Relaxed structures: Cu3PAs

In Cu3PAs, a fraction x of the Cu atoms was replaced by Pd. Every composition used one cell of 10 atoms with 6 of these sites, and the atoms and the lattice relaxed.

Cu3PAs (Pmm2), relaxed in PBEsol (VASP):
{"group": "Pmm2", "cell": {"a": 3.748, "b": 3.82, "c": 5.506}, "sites": [["As", "1c", 0.5, 0, 0.8639], ["Cu", "1a", 0, 0, 0.148], ["Cu", "1d", 0.5, 0.5, 0.1375], ["Cu", "1d", 0.5, 0.5, 0.6112], ["P", "1b", 0, 0.5, 0.3833]]}

CuPd2PAs (Pmm2), relaxed in PBEsol (VASP):
{"group": "Pmm2", "cell": {"a": 3.83, "b": 4.097, "c": 5.447}, "sites": [["As", "1c", 0.5, 0, 0.8684], ["Cu", "1d", 0.5, 0.5, 0.1224], ["P", "1b", 0, 0.5, 0.3742], ["Pd", "1a", 0, 0, 0.1631], ["Pd", "1d", 0.5, 0.5, 0.6158]]}

Pd3PAs (Pmm2), relaxed in PBEsol (VASP):
{"group": "Pmm2", "cell": {"a": 3.85, "b": 4.126, "c": 5.565}, "sites": [["As", "1c", 0.5, 0, 0.8634], ["P", "1b", 0, 0.5, 0.3801], ["Pd", "1a", 0, 0, 0.162], ["Pd", "1d", 0.5, 0.5, 0.1223], ["Pd", "1d", 0.5, 0.5, 0.6161]]}
